Relaxed surfaces of InAg3Zn (P21/m)

Miller indices refer to the conventional cell with roughly a = 5.1 Å, b = 4.7 Å, c = 7.8 Å, beta = 109.1°. A slab's termination, or an adsorbate's site, needn't be the most stable one. Unless it was free, the lattice is the bulk crystal's, which may come from another functional.

A (20-1) slab (30 Ag, 10 In and 10 Zn atoms), relaxed in r2SCAN:
50
Lattice="4.6987 0 0 0 14.6192 0 0 0 25.6261" pbc="T T F"
In 1.175 5.885 7.295
Ag 1.175 11.654 7.395
Ag 1.175 14.522 7.387
Ag 1.175 2.899 7.517
Zn 1.175 8.865 7.581
Zn 3.524 13.009 7.598
In 3.524 1.414 7.801
Ag 3.524 4.438 8.037
Ag 3.524 7.374 8.018
Ag 3.524 10.243 8.011
In 1.175 13.157 9.845
Ag 1.175 4.413 9.935
Ag 1.175 10.218 9.94
Zn 1.175 1.554 9.988
Ag 1.175 7.286 9.965
Zn 3.524 5.726 10.499
Ag 3.524 0.06 10.563
Ag 3.524 2.896 10.556
Ag 3.524 11.778 10.645
In 3.524 8.792 10.655
In 1.175 5.832 12.444
Ag 1.175 2.882 12.45
Zn 1.175 8.858 12.54
Ag 1.175 11.688 12.454
Ag 1.175 14.581 12.46
Zn 3.524 13.056 13.086
In 3.524 1.463 13.183
Ag 3.524 4.412 13.176
Ag 3.524 7.333 13.166
Ag 3.524 10.226 13.172
Ag 1.175 10.136 14.981
In 1.175 13.122 14.971
Zn 1.175 1.569 15.127
Ag 1.175 4.398 15.07
Ag 1.175 7.235 15.063
Zn 3.524 5.741 15.638
Ag 3.524 0.009 15.661
Ag 3.524 2.882 15.691
Ag 3.524 11.696 15.686
In 3.524 8.757 15.781
Ag 1.175 2.857 17.589
Ag 1.175 11.671 17.615
Ag 1.175 14.54 17.608
In 1.175 5.881 17.825
Zn 1.175 8.905 18.029
Zn 3.524 13.049 18.045
Ag 3.524 4.396 18.109
Ag 3.524 7.392 18.239
Ag 3.524 10.26 18.231
In 3.524 1.41 18.331

A (010) slab (18 Ag, 6 In and 6 Zn atoms), relaxed in r2SCAN:
30
Lattice="5.1312 0 0 2.5797 7.3096 0 0 0 26.1468" pbc="T T F"
In 6.917 5.863 6.952
Zn 4.222 1.56 7.156
Ag 1.729 2.884 7.158
Ag 4.31 4.338 7.187
Ag 4.332 7.283 7.174
Ag 3.436 0.006 9.523
In 0.826 1.453 9.518
Ag 6.06 4.465 9.521
Zn 3.53 5.744 9.478
Ag 3.447 2.936 9.562
Zn 4.141 1.576 11.883
Ag 1.664 2.879 11.89
Ag 4.282 4.383 11.895
In 6.922 5.863 11.904
Ag 4.336 7.279 11.876
In 0.789 1.446 14.243
Ag 3.374 0.031 14.271
Ag 3.429 2.926 14.252
Ag 6.047 4.431 14.257
Zn 3.57 5.734 14.264
Ag 1.651 2.845 16.626
Ag 4.264 4.373 16.585
In 6.885 5.856 16.629
Ag 4.275 7.304 16.624
Zn 4.181 1.566 16.669
Ag 3.379 0.027 18.973
Ag 3.4 2.971 18.96
Ag 5.982 4.425 18.989
Zn 3.489 5.749 18.991
In 0.794 1.447 19.194

A (100) slab (18 Ag, 6 In and 6 Zn atoms), relaxed in r2SCAN with the first 10 atoms held:
30
Lattice="4.6987 0 0 0 7.7421 0 0 0 28.3272" pbc="T T F"
In 1.175 6.639 12.045
Ag 3.524 0.602 12.43
Ag 1.175 3.854 13.13
Ag 3.524 5.579 13.331
Ag 1.175 1.089 14.03
In 3.524 2.794 14.416
Ag 1.175 6.103 15.023
Zn 3.524 7.618 15.229
Zn 1.175 3.506 16.076
Ag 3.524 5.022 16.283
In 1.175 5.026 7.312
Ag 3.524 6.564 7.748
Ag 1.175 2.279 8.374
Ag 3.524 3.87 8.477
Ag 1.175 7.248 9.242
In 3.524 1.162 9.434
Ag 1.175 4.439 10.261
Zn 3.524 5.895 10.441
Zn 1.175 1.809 11.251
Ag 3.524 3.295 11.452
In 1.175 0.657 16.914
Ag 3.524 2.354 17.258
Ag 1.175 5.56 17.913
Ag 3.524 7.244 18.071
Ag 1.175 2.894 18.99
In 3.524 4.415 19.554
Ag 1.175 0.246 19.873
Zn 3.524 1.565 19.925
Zn 1.175 5.501 20.732
Ag 3.524 6.814 20.94

A (10-1) slab (18 Ag, 6 In and 6 Zn atoms), relaxed in r2SCAN:
30
Lattice="4.6987 0 0 0 7.7515 0 0 0 28.3648" pbc="T T F"
In 1.175 6.008 7.298
Ag 3.524 4.478 7.686
Zn 1.175 0.984 8.541
Ag 3.524 7.232 8.473
Ag 1.175 3.716 9.155
Ag 3.524 2.151 9.396
Zn 3.524 4.859 10.326
Ag 1.175 6.496 10.273
Ag 1.175 1.544 11.206
In 3.524 7.697 11.427
In 1.175 4.319 12.08
Ag 3.524 2.761 12.391
Zn 1.175 7.184 13.227
Ag 3.524 5.515 13.358
Ag 1.175 2.12 14.077
Ag 3.524 0.509 14.288
Ag 1.175 4.865 15.006
Zn 3.524 3.196 15.138
Ag 1.175 7.619 15.974
In 3.524 6.061 16.285
In 1.175 2.683 16.938
Ag 3.524 1.085 17.159
Zn 1.175 5.521 18.039
Ag 3.524 3.884 18.092
Ag 1.175 0.477 18.969
Ag 3.524 6.663 19.21
Zn 3.524 1.645 19.824
Ag 1.175 3.148 19.892
Ag 1.175 5.902 20.679
In 3.524 4.372 21.067
